Relaxed point defects in MoSI (F-43m)

Each is one defect in a periodic cell, named by the atoms that it adds and removes. Nearby atoms may have rearranged, and its site needn't be the most stable one. Unless it was free, the lattice is the bulk crystal's, which may come from another functional.

One interstitial S atom (I16Mo16S17, charge -2), relaxed in r2SCAN:
49
Lattice="0 10.4709 0 -10.4709 0 0 0 0 10.4709" pbc="T T T"
Mo -9.486 0.987 0.924
Mo -0.985 9.489 0.921
Mo -6.192 4.272 1.225
Mo -4.262 6.204 1.214
I -6.55 1.333 1.284
S -1.32 1.321 1.252
I -9.13 3.921 1.287
I -1.319 6.567 1.28
S -9.152 9.153 1.251
I -3.915 9.151 1.271
S -3.875 3.893 1.576
S -6.574 6.589 1.57
S -3.865 1.212 3.768
S -1.21 3.869 3.764
S -9.252 6.609 3.773
I -1.325 9.14 3.841
S -6.605 9.252 3.769
I -9.142 1.325 3.855
I -6.568 3.902 4.027
I -3.904 6.567 4.013
Mo -6.176 1.035 4.157
Mo -9.43 4.297 4.159
Mo -1.037 6.18 4.157
Mo -4.292 9.429 4.155
I -3.631 3.634 5.885
I -6.833 6.836 5.905
Mo -4.185 0.936 6.065
Mo -0.933 4.191 6.065
Mo -9.533 6.284 6.07
Mo -6.279 9.536 6.069
I -1.23 1.248 6.51
S -6.459 1.386 6.475
S -9.085 4.009 6.476
S -1.388 6.465 6.468
S -4.004 9.082 6.467
I -9.225 9.236 6.499
S -5.257 5.192 7.561
I -3.92 1.368 9.032
I -1.388 3.909 9.009
I -9.089 6.554 9.025
I -6.547 9.084 9.018
S -9.15 1.322 9.094
S -1.317 9.152 9.092
Mo -0.986 0.988 9.42
S -3.877 6.586 9.432
Mo -9.48 9.486 9.418
S -6.601 3.861 9.455
Mo -4.325 4.311 9.692
Mo -6.149 6.135 9.692

One interstitial S atom (I16Mo16S17, charge +1, atomic moments summing to 0.9 μB), loosely relaxed in r2SCAN:
49
Lattice="0 10.4709 0 -10.4709 0 0 0 0 10.4709" pbc="T T T"
Mo -6.202 4.231 1.018
Mo -4.226 6.208 1.019
Mo -9.497 0.983 1.134
Mo -0.984 9.5 1.14
I -1.277 6.558 1.347
I -6.561 1.296 1.355
I -9.135 3.873 1.364
S -3.9 3.904 1.363
S -6.536 6.537 1.355
I -3.881 9.16 1.354
S -1.33 1.334 1.498
S -9.145 9.147 1.459
S -9.082 6.334 3.769
S -6.334 9.082 3.77
I -6.527 3.825 3.944
I -9.098 1.235 3.986
S -3.88 1.319 3.966
S -1.316 3.887 3.959
I -3.829 6.517 3.951
I -1.227 9.098 3.99
Mo -6.179 0.901 4.244
Mo -0.904 6.186 4.248
Mo -9.464 4.101 4.279
Mo -4.101 9.466 4.272
S -8.452 8.456 5.703
Mo -9.299 6.15 6.1
Mo -6.143 9.299 6.109
Mo -0.969 4.261 6.247
Mo -4.266 0.955 6.252
S -6.6 1.107 6.537
S -1.113 6.589 6.543
I -1.508 1.503 6.595
S -9.156 3.835 6.6
I -3.919 3.935 6.607
I -6.368 6.369 6.583
S -3.833 9.145 6.597
I -9.856 9.816 6.951
I -9.117 6.609 9.064
I -6.608 9.127 9.062
I -3.945 1.319 9.207
S -6.542 3.9 9.191
I -1.317 3.948 9.203
S -3.9 6.551 9.191
S -9.185 1.381 9.336
S -1.386 9.182 9.349
Mo -4.235 4.243 9.53
Mo -6.202 6.204 9.517
Mo -9.542 9.542 9.627
Mo -1.026 1.026 9.659

One interstitial S atom (I16Mo16S17, charge -1, atomic moments summing to 0.8 μB), loosely relaxed in r2SCAN:
49
Lattice="0 10.4709 0 -10.4709 0 0 0 0 10.4709" pbc="T T T"
Mo -9.481 0.988 0.924
Mo -0.974 9.496 0.905
Mo -4.255 6.217 1.073
S -1.314 1.326 1.247
I -1.304 6.583 1.233
S -9.144 9.156 1.246
I -3.89 9.167 1.225
I -6.547 1.33 1.332
I -9.137 3.929 1.326
Mo -6.174 4.303 1.27
S -3.846 3.923 1.522
S -6.553 6.634 1.491
S -3.861 1.295 3.783
S -1.198 3.919 3.785
S -9.169 6.615 3.789
I -1.289 9.182 3.815
S -6.556 9.263 3.788
I -9.126 1.342 3.869
I -3.855 6.622 3.898
I -6.544 3.927 4.028
Mo -0.971 6.232 4.146
Mo -4.243 9.495 4.144
Mo -6.169 1.055 4.179
Mo -9.409 4.306 4.179
I -3.643 3.814 5.966
I -6.655 6.826 6.004
Mo -4.183 1.005 6.086
Mo -0.914 4.256 6.08
Mo -9.463 6.292 6.091
Mo -6.219 9.554 6.082
I -1.251 1.313 6.498
S -6.471 1.387 6.493
S -9.079 4.002 6.494
S -1.313 6.543 6.457
I -9.168 9.228 6.489
S -3.931 9.155 6.455
S -5.861 4.529 7.728
I -3.924 1.347 9.029
I -1.409 3.916 9.035
I -9.12 6.535 9.035
I -6.545 9.069 9.043
S -9.145 1.323 9.091
S -1.308 9.158 9.074
S -3.977 6.474 9.228
Mo -0.979 0.994 9.415
Mo -9.473 9.489 9.413
S -6.75 3.708 9.597
Mo -6.25 6.061 9.642
Mo -4.398 4.203 9.664

One interstitial I atom (I17Mo16S16, charge +1), loosely relaxed in r2SCAN:
49
Lattice="0 10.4709 0 -10.4709 0 0 0 0 10.4709" pbc="T T T"
Mo -6.33 4.388 0.821
Mo -4.29 6.274 0.93
Mo -9.476 0.973 0.988
S -6.576 6.762 1.016
Mo -0.969 9.474 0.99
I -9.305 3.879 1.15
S -1.308 1.298 1.337
I -1.389 6.572 1.334
S -9.134 9.137 1.332
I -3.897 9.149 1.337
I -6.55 1.455 1.39
S -4.079 3.979 1.381
I -7.15 5.077 3.316
I -9.087 1.436 3.918
I -3.966 6.516 3.89
S -9.452 6.754 3.888
S -6.549 9.014 3.914
I -1.362 9.13 3.925
S -3.829 1.117 3.957
S -1.482 3.91 3.977
Mo -9.651 4.383 4.138
Mo -6.147 0.843 4.325
Mo -1.172 6.232 4.309
Mo -4.239 9.337 4.28
I -5.717 3.445 4.781
Mo -0.95 4.243 6.248
Mo -9.536 6.273 6.178
Mo -6.191 9.331 6.228
Mo -4.192 0.816 6.28
S -9.09 3.974 6.389
I -6.577 6.509 6.496
I -9.13 9.158 6.54
S -6.516 1.106 6.647
I -1.268 1.285 6.582
S -1.354 6.532 6.637
S -3.887 8.982 6.584
I -3.635 3.947 6.836
S -6.493 3.913 8.994
I -9.154 6.541 9.097
S -3.839 6.536 9.109
I -6.52 9.14 9.11
S -9.129 1.292 9.154
I -3.887 1.282 9.204
I -1.247 3.872 9.206
S -1.304 9.127 9.162
Mo -6.165 6.24 9.298
Mo -0.964 0.96 9.502
Mo -4.221 4.247 9.519
Mo -9.471 9.465 9.494

One interstitial I atom (I17Mo16S16, charge -1), loosely relaxed in r2SCAN:
49
Lattice="0 10.4709 0 -10.4709 0 0 0 0 10.4709" pbc="T T T"
Mo -9.49 0.985 0.943
Mo -0.984 9.487 0.938
I -6.554 1.346 1.305
S -1.324 1.32 1.267
I -9.121 3.927 1.3
Mo -6.191 4.271 1.281
Mo -4.261 6.202 1.266
I -1.325 6.554 1.284
I -3.918 9.135 1.287
S -9.152 9.151 1.269
S -3.874 3.889 1.618
S -6.574 6.589 1.611
S -3.846 1.153 3.747
S -1.152 3.856 3.742
S -6.624 9.307 3.75
S -9.307 6.633 3.755
I -9.132 1.337 3.872
I -1.34 9.131 3.859
I -6.559 3.911 4.044
I -3.911 6.56 4.032
Mo -6.157 1.06 4.159
Mo -9.405 4.32 4.16
Mo -1.062 6.167 4.153
Mo -4.311 9.403 4.155
I -3.527 3.529 5.632
I -6.938 6.94 5.666
Mo -4.167 0.905 6.057
Mo -0.906 4.179 6.055
Mo -9.565 6.306 6.063
Mo -6.294 9.564 6.061
I -1.198 1.224 6.528
S -6.426 1.413 6.478
S -9.059 4.044 6.479
S -1.42 6.438 6.468
S -4.032 9.053 6.47
I -9.243 9.267 6.529
I -5.257 5.185 7.351
I -3.915 1.381 9.031
I -1.4 3.92 9.015
I -9.084 6.556 9.03
I -6.553 9.062 9.012
S -9.147 1.326 9.115
S -1.319 9.153 9.109
Mo -0.983 0.988 9.435
Mo -9.484 9.489 9.436
S -6.602 3.853 9.54
S -3.874 6.582 9.507
Mo -4.3 4.284 9.765
Mo -6.17 6.153 9.761

Mo in place of one S atom (I16Mo17S15, charge +2), loosely relaxed in r2SCAN:
48
Lattice="0 10.4709 0 -10.4709 0 0 0 0 10.4709" pbc="T T T"
Mo -9.546 0.928 0.921
Mo -6.22 4.253 0.969
Mo -4.253 6.219 1.014
Mo -1.054 9.417 0.981
I -6.597 1.296 1.294
S -1.384 1.265 1.264
I -9.181 3.882 1.289
S -3.919 3.911 1.326
S -6.56 6.554 1.324
I -1.316 6.556 1.328
S -9.205 9.089 1.264
I -3.908 9.148 1.337
I -9.177 1.295 3.873
S -3.912 1.326 3.91
I -6.561 3.911 3.902
S -1.34 3.95 3.948
S -9.147 6.56 3.912
I -3.909 6.566 3.941
S -6.524 9.133 3.947
I -1.322 9.152 3.964
Mo -6.214 0.972 4.258
Mo -9.502 4.259 4.258
Mo -0.981 6.251 4.292
Mo -4.222 9.492 4.293
Mo -4.246 1.021 6.219
Mo -0.982 4.293 6.248
Mo -9.452 6.226 6.221
Mo -6.18 9.493 6.247
I -1.307 1.338 6.546
I -9.133 9.165 6.547
S -6.554 1.326 6.559
S -9.148 3.918 6.56
I -3.909 3.946 6.563
I -6.525 6.566 6.558
S -1.271 6.615 6.613
S -3.859 9.202 6.613
Mo -1.405 9.067 9.044
S -9.195 1.278 9.087
I -3.923 1.336 9.146
S -6.526 3.944 9.127
I -6.507 9.141 9.146
I -1.326 3.971 9.152
I -9.144 6.546 9.155
S -3.866 6.608 9.196
Mo -1.043 1.008 9.414
Mo -9.465 9.43 9.415
Mo -4.225 4.286 9.491
Mo -6.188 6.246 9.49

Mo in place of one S atom (I16Mo17S15, charge -2), loosely relaxed in r2SCAN:
48
Lattice="0 10.4709 0 -10.4709 0 0 0 0 10.4709" pbc="T T T"
Mo -0.97 9.502 0.878
Mo -9.504 0.969 0.965
Mo -6.217 4.256 0.97
Mo -4.254 6.217 0.99
I -6.567 1.332 1.311
S -1.34 1.316 1.346
I -9.139 3.905 1.317
S -3.918 3.914 1.325
I -1.345 6.546 1.305
S -6.557 6.555 1.322
S -9.156 9.133 1.346
I -3.915 9.114 1.322
I -9.15 1.325 3.894
S -3.918 1.317 3.906
I -6.556 3.92 3.919
S -9.157 6.556 3.907
I -3.9 6.579 3.931
I -1.315 9.164 3.887
S -1.343 3.942 3.951
S -6.532 9.13 3.951
Mo -6.211 0.961 4.26
Mo -9.513 4.263 4.262
Mo -0.98 6.24 4.273
Mo -4.235 9.495 4.277
Mo -4.249 0.994 6.209
Mo -0.982 4.287 6.243
Mo -9.478 6.222 6.211
Mo -6.185 9.491 6.243
I -1.338 1.314 6.537
I -9.155 9.13 6.545
S -6.552 1.317 6.561
S -9.156 3.918 6.562
I -3.901 3.928 6.57
I -6.538 6.567 6.557
S -1.289 6.608 6.59
S -3.865 9.184 6.593
Mo -1.432 9.043 8.878
S -9.175 1.298 9.116
I -3.923 1.33 9.141
S -6.538 3.933 9.138
I -9.152 6.548 9.149
I -1.337 3.932 9.176
S -3.885 6.589 9.18
I -6.551 9.133 9.173
Mo -1.02 0.975 9.495
Mo -4.237 4.272 9.496
Mo -6.202 6.235 9.492
Mo -9.499 9.453 9.496

Mo in place of one S atom (I16Mo17S15, charge +1, atomic moments summing to 0.8 μB), loosely relaxed in r2SCAN:
48
Lattice="0 10.4709 0 -10.4709 0 0 0 0 10.4709" pbc="T T T"
Mo -9.533 0.939 0.922
Mo -6.217 4.256 0.967
Mo -4.252 6.221 1.005
Mo -1.058 9.415 0.982
I -6.581 1.312 1.304
S -1.378 1.276 1.252
I -9.164 3.892 1.298
S -3.916 3.915 1.321
S -6.558 6.557 1.321
I -1.326 6.556 1.334
S -9.197 9.095 1.253
I -3.917 9.149 1.334
I -9.168 1.306 3.875
S -3.911 1.325 3.917
I -6.555 3.916 3.903
S -1.333 3.942 3.94
S -9.148 6.562 3.917
I -3.899 6.571 3.93
S -6.531 9.14 3.94
I -1.34 9.132 3.977
Mo -6.213 0.976 4.257
Mo -9.496 4.26 4.256
Mo -0.979 6.242 4.292
Mo -4.23 9.493 4.291
Mo -4.246 1.016 6.225
Mo -0.978 4.282 6.241
Mo -9.457 6.227 6.225
Mo -6.189 9.496 6.241
I -1.305 1.34 6.548
S -6.552 1.329 6.559
S -9.145 3.92 6.558
I -3.905 3.941 6.56
I -6.535 6.572 6.564
S -1.279 6.599 6.611
I -9.126 9.164 6.553
S -3.872 9.194 6.61
S -9.149 1.323 9.096
I -3.922 1.333 9.148
S -6.527 3.944 9.128
I -1.327 3.957 9.134
I -9.137 6.551 9.145
Mo -1.508 8.965 9.098
I -6.52 9.139 9.129
S -3.869 6.603 9.185
Mo -0.977 0.988 9.423
Mo -9.486 9.496 9.424
Mo -4.226 4.28 9.487
Mo -6.192 6.245 9.487

Mo in place of one I atom (I15Mo17S16, charge +1), relaxed in r2SCAN:
48
Lattice="0 10.4709 0 -10.4709 0 0 0 0 10.4709" pbc="T T T"
Mo -9.478 0.996 0.998
Mo -6.202 4.276 1.037
Mo -4.243 6.231 1.001
Mo -0.969 9.506 0.994
S -1.307 1.338 1.342
S -3.89 3.939 1.347
S -6.535 6.589 1.347
I -1.311 6.589 1.347
S -9.137 9.167 1.34
I -3.885 9.163 1.342
I -6.504 1.421 1.408
I -9.057 3.972 1.405
Mo -7.029 3.449 3.47
S -3.886 1.35 3.94
I -3.938 6.539 3.915
S -9.126 6.593 3.942
I -1.284 9.19 3.903
I -9.064 1.408 3.959
S -1.308 3.959 3.954
S -6.517 9.167 3.953
Mo -6.199 1.039 4.277
Mo -9.435 4.279 4.277
Mo -0.979 6.249 4.254
Mo -4.226 9.496 4.252
Mo -4.243 0.999 6.23
Mo -0.986 4.257 6.247
Mo -9.476 6.233 6.233
Mo -6.218 9.491 6.246
I -3.94 3.905 6.535
I -6.57 6.537 6.534
S -6.536 1.337 6.593
I -1.314 1.357 6.58
S -9.139 3.94 6.595
S -1.308 6.564 6.558
I -9.115 9.161 6.578
S -3.911 9.167 6.557
S -9.135 1.339 9.167
I -3.893 1.346 9.159
I -1.285 3.919 9.184
S -6.521 3.953 9.172
I -9.129 6.579 9.164
S -3.914 6.56 9.167
I -6.556 9.185 9.182
S -1.309 9.165 9.163
Mo -0.968 0.997 9.508
Mo -4.227 4.253 9.497
Mo -6.221 6.247 9.497
Mo -9.478 9.506 9.507

Mo in place of one I atom (I15Mo17S16, charge -1, atomic moments summing to 1.7 μB), relaxed in r2SCAN:
48
Lattice="0 10.4709 0 -10.4709 0 0 0 0 10.4709" pbc="T T T"
Mo -9.466 1.004 0.988
Mo -6.233 4.237 0.981
Mo -4.265 6.206 0.972
Mo -0.967 9.504 0.989
S -1.298 1.337 1.331
S -3.928 3.914 1.329
S -6.557 6.543 1.328
I -1.317 6.577 1.323
S -9.134 9.172 1.331
I -3.895 9.155 1.321
I -6.508 1.378 1.357
I -9.093 3.962 1.357
Mo -6.929 3.541 3.596
S -3.893 1.317 3.924
I -9.02 1.451 3.928
S -1.336 3.945 3.922
I -3.954 6.515 3.896
S -9.154 6.577 3.923
S -6.525 9.135 3.922
I -1.286 9.183 3.902
Mo -6.176 0.977 4.266
Mo -9.494 4.294 4.266
Mo -1.012 6.246 4.26
Mo -4.224 9.458 4.259
Mo -4.232 0.961 6.221
Mo -1.008 4.274 6.226
Mo -9.509 6.238 6.22
Mo -6.196 9.462 6.226
I -3.95 3.89 6.519
I -6.581 6.521 6.519
S -6.53 1.315 6.56
I -1.299 1.346 6.557
S -9.156 3.94 6.559
S -1.347 6.578 6.568
S -3.893 9.123 6.567
I -9.126 9.171 6.556
S -6.547 3.923 9.131
S -3.921 6.549 9.138
S -9.132 1.339 9.158
I -3.897 1.315 9.157
I -1.304 3.915 9.166
I -9.154 6.574 9.155
I -6.555 9.166 9.167
S -1.302 9.168 9.157
Mo -0.965 1.001 9.495
Mo -4.251 4.242 9.47
Mo -6.227 6.22 9.47
Mo -9.47 9.505 9.495

Mo in place of one I atom (I15Mo17S16, charge -3, atomic moments summing to 1.7 μB), loosely relaxed in r2SCAN:
48
Lattice="0 10.4709 0 -10.4709 0 0 0 0 10.4709" pbc="T T T"
Mo -9.468 1.007 1.004
Mo -6.21 4.265 1.014
Mo -4.248 6.227 0.981
Mo -0.957 9.518 1.013
S -3.916 3.932 1.34
S -6.543 6.559 1.341
I -1.305 6.575 1.326
I -3.898 9.172 1.327
S -1.287 1.349 1.355
I -6.52 1.398 1.401
I -9.078 3.954 1.401
S -9.126 9.188 1.356
Mo -6.684 3.791 3.788
S -3.921 1.339 3.927
S -1.318 3.932 3.917
I -3.947 6.528 3.903
S -9.136 6.554 3.926
S -6.543 9.158 3.916
I -1.302 9.173 3.937
I -9.048 1.428 4.009
Mo -6.211 1.005 4.272
Mo -9.47 4.265 4.272
Mo -0.989 6.231 4.262
Mo -4.244 9.486 4.262
Mo -4.248 0.978 6.219
Mo -0.995 4.263 6.221
Mo -9.498 6.226 6.217
Mo -6.21 9.481 6.219
I -3.954 3.895 6.517
I -6.584 6.527 6.523
S -6.541 1.332 6.564
I -1.327 1.351 6.551
S -9.143 3.933 6.564
S -1.334 6.569 6.567
I -9.117 9.142 6.56
S -3.905 9.142 6.567
S -3.911 6.563 9.14
S -9.127 1.349 9.176
I -3.903 1.342 9.167
S -6.555 3.92 9.165
I -1.305 3.922 9.167
I -9.127 6.58 9.16
I -6.56 9.166 9.162
S -1.299 9.177 9.175
Mo -0.951 1.001 9.518
Mo -4.253 4.26 9.486
Mo -6.214 6.221 9.487
Mo -9.475 9.526 9.52

Mo in place of one I atom (I15Mo17S16, charge +2, atomic moments summing to 0.8 μB), loosely relaxed in r2SCAN:
48
Lattice="0 10.4709 0 -10.4709 0 0 0 0 10.4709" pbc="T T T"
Mo -9.47 1.006 0.999
Mo -4.253 6.22 1.005
Mo -0.967 9.508 0.993
Mo -6.195 4.279 1.051
S -1.3 1.343 1.34
S -3.883 3.921 1.335
S -6.551 6.591 1.336
I -1.311 6.57 1.331
S -9.133 9.176 1.341
I -3.902 9.161 1.331
I -6.485 1.417 1.398
I -9.057 3.99 1.401
Mo -7.051 3.419 3.522
S -3.852 1.313 3.932
I -3.939 6.533 3.916
S -9.161 6.625 3.931
I -1.298 9.182 3.908
I -9.048 1.428 3.954
S -1.319 3.967 3.951
S -6.511 9.156 3.951
Mo -1 6.267 4.248
Mo -4.212 9.474 4.247
Mo -6.158 1.026 4.299
Mo -9.449 4.321 4.305
Mo -4.224 1.002 6.228
Mo -0.997 4.263 6.248
Mo -9.473 6.25 6.228
Mo -6.214 9.479 6.247
I -3.941 3.902 6.537
I -6.569 6.534 6.539
S -1.314 6.569 6.55
S -3.908 9.161 6.549
S -6.52 1.315 6.615
I -1.298 1.358 6.567
S -9.162 3.954 6.618
I -9.116 9.171 6.576
I -3.891 1.333 9.161
S -9.125 1.351 9.17
S -6.531 3.944 9.183
I -1.319 3.936 9.164
I -9.14 6.588 9.157
S -3.922 6.553 9.168
I -6.546 9.16 9.166
S -1.302 9.175 9.161
Mo -0.96 1.006 9.506
Mo -4.232 4.248 9.494
Mo -6.227 6.243 9.495
Mo -9.47 9.517 9.508

Mo in place of one I atom (I15Mo17S16, charge -2, atomic moments summing to 2.5 μB), relaxed in r2SCAN:
48
Lattice="0 10.4709 0 -10.4709 0 0 0 0 10.4709" pbc="T T T"
Mo -9.461 1.013 1.015
Mo -6.205 4.27 1.013
Mo -4.248 6.228 0.985
Mo -0.965 9.511 1.009
S -1.295 1.344 1.348
S -3.913 3.932 1.345
S -6.544 6.562 1.344
I -1.304 6.581 1.33
S -9.132 9.18 1.349
I -3.895 9.171 1.328
I -6.525 1.402 1.395
I -9.072 3.947 1.396
Mo -6.684 3.79 3.784
S -3.923 1.345 3.925
S -1.318 3.93 3.922
I -3.941 6.535 3.903
S -9.131 6.552 3.925
S -6.545 9.158 3.922
I -1.299 9.176 3.916
I -9.08 1.396 3.953
Mo -6.211 1.01 4.267
Mo -9.467 4.264 4.267
Mo -0.99 6.227 4.264
Mo -4.247 9.486 4.264
Mo -4.252 0.986 6.223
Mo -0.99 4.263 6.224
Mo -9.491 6.222 6.222
Mo -6.212 9.486 6.223
I -3.946 3.898 6.524
I -6.578 6.53 6.523
S -6.551 1.341 6.559
I -1.311 1.341 6.575
S -9.135 3.924 6.559
S -1.33 6.566 6.568
S -3.909 9.146 6.568
I -9.134 9.161 6.581
S -3.908 6.567 9.143
S -9.129 1.346 9.182
I -3.897 1.335 9.167
S -6.549 3.925 9.164
I -1.299 3.917 9.171
I -9.139 6.582 9.164
I -6.561 9.174 9.168
S -1.299 9.175 9.176
Mo -0.962 1.008 9.514
Mo -4.249 4.264 9.488
Mo -6.211 6.225 9.488
Mo -9.468 9.514 9.516

S in place of one Mo atom (I16Mo15S17, charge +2), loosely relaxed in r2SCAN:
48
Lattice="0 10.4709 0 -10.4709 0 0 0 0 10.4709" pbc="T T T"
Mo -1.146 9.399 0.829
Mo -6.184 4.274 1.021
Mo -4.253 6.232 0.973
S -1.113 1.204 1.193
S -9.311 9.476 1.204
S -3.879 3.939 1.32
I -1.337 6.523 1.297
S -6.551 6.585 1.324
I -3.959 9.123 1.296
S -9.108 1.375 1.36
I -6.224 1.386 1.4
I -9.113 4.122 1.392
I -1.333 9.161 3.823
S -3.879 1.319 3.946
S -1.321 3.918 3.913
S -9.155 6.587 3.931
I -3.921 6.559 3.926
S -6.566 9.19 3.911
I -6.534 3.966 3.957
I -9.114 1.378 4.082
Mo -0.986 6.222 4.237
Mo -6.188 1.022 4.271
Mo -9.485 4.267 4.26
Mo -4.259 9.489 4.254
Mo -4.253 0.975 6.235
Mo -0.984 4.24 6.217
Mo -9.491 6.223 6.222
Mo -6.237 9.5 6.218
I -1.327 1.308 6.514
S -1.331 6.54 6.541
I -9.176 9.146 6.526
S -6.551 1.329 6.583
S -9.155 3.93 6.581
I -3.903 3.909 6.571
I -6.58 6.583 6.576
S -3.94 9.134 6.557
S -1.454 9.019 9.009
I -3.973 1.285 9.129
S -3.935 6.554 9.135
I -1.333 3.828 9.151
S -6.57 3.912 9.195
I -9.201 6.52 9.152
I -6.665 9.164 9.156
Mo -1.131 0.839 9.385
Mo -9.638 9.392 9.38
S -9.301 1.217 9.467
Mo -4.26 4.252 9.489
Mo -6.235 6.224 9.493

S in place of one Mo atom (I16Mo15S17, charge -2, atomic moments summing to 1.7 μB), loosely relaxed in r2SCAN:
48
Lattice="0 10.4709 0 -10.4709 0 0 0 0 10.4709" pbc="T T T"
Mo -4.245 6.228 1.013
Mo -6.195 4.28 1.061
Mo -1.056 9.42 1.133
I -6.291 1.41 1.427
S -3.888 3.935 1.363
I -9.063 4.187 1.434
I -1.382 6.491 1.36
S -6.537 6.587 1.363
I -3.976 9.092 1.351
S -1.409 1.151 1.544
S -9.325 9.042 1.566
S -3.93 1.324 3.943
I -9.084 1.391 3.937
S -1.302 3.922 3.909
S -6.548 9.172 3.902
I -6.534 3.938 3.981
S -9.148 6.538 3.951
I -3.923 6.548 3.959
I -1.388 9.088 3.989
Mo -6.223 1.002 4.271
Mo -9.473 4.247 4.279
Mo -0.981 6.214 4.283
Mo -4.256 9.491 4.277
Mo -4.257 0.987 6.229
Mo -0.988 4.228 6.216
Mo -9.486 6.217 6.238
I -9.1 9.037 6.24
Mo -6.247 9.488 6.21
I -1.441 1.373 6.266
S -6.56 1.314 6.576
S -9.162 3.912 6.586
I -3.916 3.935 6.604
S -1.316 6.537 6.594
I -6.538 6.559 6.603
S -3.938 9.158 6.59
S -9.391 1.037 8.271
I -3.883 1.296 9.15
S -6.566 3.911 9.238
I -1.298 3.856 9.175
S -3.924 6.548 9.176
I -9.175 6.59 9.167
I -6.618 9.181 9.181
S -1.277 9.194 9.249
Mo -4.251 4.241 9.535
Mo -6.231 6.225 9.535
Mo -0.959 0.981 9.734
Mo -9.496 9.521 9.758
S -9.149 1.344 10.265

S in place of one Mo atom (I16Mo15S17, charge +1, atomic moments summing to 0.9 μB), loosely relaxed in r2SCAN:
48
Lattice="0 10.4709 0 -10.4709 0 0 0 0 10.4709" pbc="T T T"
Mo -1.134 9.396 0.836
Mo -6.189 4.28 1.015
Mo -4.246 6.236 0.971
S -1.113 1.214 1.207
S -9.295 9.459 1.219
S -3.879 3.943 1.319
I -1.334 6.52 1.292
S -6.544 6.591 1.324
I -3.972 9.132 1.286
S -9.16 1.334 1.354
I -6.279 1.403 1.393
I -9.09 4.132 1.388
I -1.334 9.16 3.823
S -3.886 1.325 3.94
S -1.297 3.918 3.913
I -6.524 3.954 3.949
S -9.154 6.588 3.934
I -3.909 6.571 3.913
S -6.563 9.186 3.907
I -9.102 1.377 4.099
Mo -0.985 6.224 4.249
Mo -6.194 1.017 4.271
Mo -9.465 4.279 4.276
Mo -4.257 9.495 4.25
Mo -4.253 0.978 6.231
Mo -0.985 4.25 6.22
Mo -9.501 6.228 6.229
Mo -6.233 9.498 6.214
I -1.336 1.31 6.516
I -9.17 9.143 6.51
S -6.552 1.327 6.581
S -9.156 3.931 6.586
I -3.901 3.911 6.563
I -6.575 6.583 6.571
S -1.34 6.55 6.552
S -3.934 9.139 6.553
S -1.449 9.022 9.012
I -3.986 1.296 9.129
I -9.182 6.503 9.145
S -3.931 6.557 9.133
I -1.337 3.833 9.156
S -6.566 3.913 9.189
I -6.656 9.16 9.153
Mo -1.159 0.849 9.399
Mo -9.623 9.356 9.378
S -9.32 1.196 9.469
Mo -4.257 4.255 9.49
Mo -6.231 6.222 9.495

S in place of one Mo atom (I16Mo15S17, charge -1, atomic moments summing to 0.9 μB), loosely relaxed in r2SCAN:
48
Lattice="0 10.4709 0 -10.4709 0 0 0 0 10.4709" pbc="T T T"
Mo -1.088 9.385 0.927
Mo -4.24 6.233 1.033
Mo -6.195 4.278 1.078
S -1.476 1.181 1.285
S -9.292 8.997 1.284
I -6.312 1.401 1.447
S -3.889 3.938 1.387
I -1.365 6.493 1.369
S -6.535 6.584 1.386
I -3.982 9.108 1.368
I -9.071 4.157 1.45
S -1.29 3.906 3.947
I -1.346 9.129 3.915
S -6.566 9.18 3.946
S -3.905 1.32 3.978
I -9.112 1.361 3.983
I -6.534 3.937 3.996
S -9.153 6.568 3.979
I -3.911 6.563 3.969
Mo -6.214 1.009 4.298
Mo -9.462 4.26 4.3
Mo -0.982 6.21 4.301
Mo -4.263 9.491 4.301
Mo -4.259 0.979 6.271
Mo -0.975 4.233 6.256
Mo -9.493 6.215 6.273
Mo -6.24 9.496 6.256
I -1.417 1.314 6.518
I -9.16 9.057 6.512
S -6.554 1.331 6.596
S -9.141 3.921 6.599
I -3.898 3.925 6.63
S -1.329 6.533 6.608
I -6.546 6.57 6.623
S -3.94 9.144 6.608
S -9.28 1.192 8.321
S -1.302 9.169 9.071
I -3.937 1.318 9.15
I -1.294 3.858 9.197
I -9.164 6.531 9.158
S -3.919 6.555 9.196
I -6.609 9.184 9.2
S -6.564 3.91 9.254
Mo -0.96 0.984 9.511
Mo -9.488 9.512 9.51
Mo -4.252 4.25 9.559
Mo -6.224 6.223 9.557
S -9.198 1.274 10.32

S in place of one I atom (I15Mo16S17, charge +1), relaxed in r2SCAN:
48
Lattice="0 10.4709 0 -10.4709 0 0 0 0 10.4709" pbc="T T T"
Mo -9.489 0.982 0.976
Mo -4.27 6.2 1.03
Mo -0.988 9.482 0.978
Mo -6.233 4.237 1.128
I -6.567 1.321 1.307
S -1.329 1.312 1.312
I -9.15 3.903 1.306
I -1.332 6.562 1.319
S -9.158 9.142 1.313
I -3.908 9.139 1.32
S -3.911 3.902 1.379
S -6.568 6.559 1.381
S -6.796 3.672 3.691
I -9.164 1.307 3.907
S -3.914 1.389 3.884
S -1.178 3.918 3.905
S -9.081 6.556 3.883
I -3.918 6.552 3.932
I -1.334 9.137 3.895
S -6.552 9.293 3.905
Mo -6.238 1.159 4.237
Mo -9.313 4.232 4.237
Mo -0.919 6.217 4.225
Mo -4.253 9.551 4.225
Mo -4.282 1.049 6.186
Mo -0.924 4.221 6.205
Mo -9.423 6.188 6.186
Mo -6.249 9.548 6.204
I -1.337 1.324 6.536
I -3.918 3.925 6.531
S -1.259 6.515 6.526
I -6.55 6.557 6.537
I -9.142 9.131 6.541
S -3.955 9.212 6.526
S -6.585 1.381 6.56
S -9.09 3.885 6.56
S -9.157 1.314 9.134
I -3.931 1.316 9.142
I -1.324 3.891 9.142
I -9.149 6.545 9.137
I -6.584 9.142 9.137
S -1.317 9.154 9.145
S -3.947 6.523 9.189
S -6.564 3.906 9.275
Mo -0.988 0.989 9.481
Mo -4.26 4.227 9.542
Mo -6.242 6.209 9.544
Mo -9.482 9.484 9.482
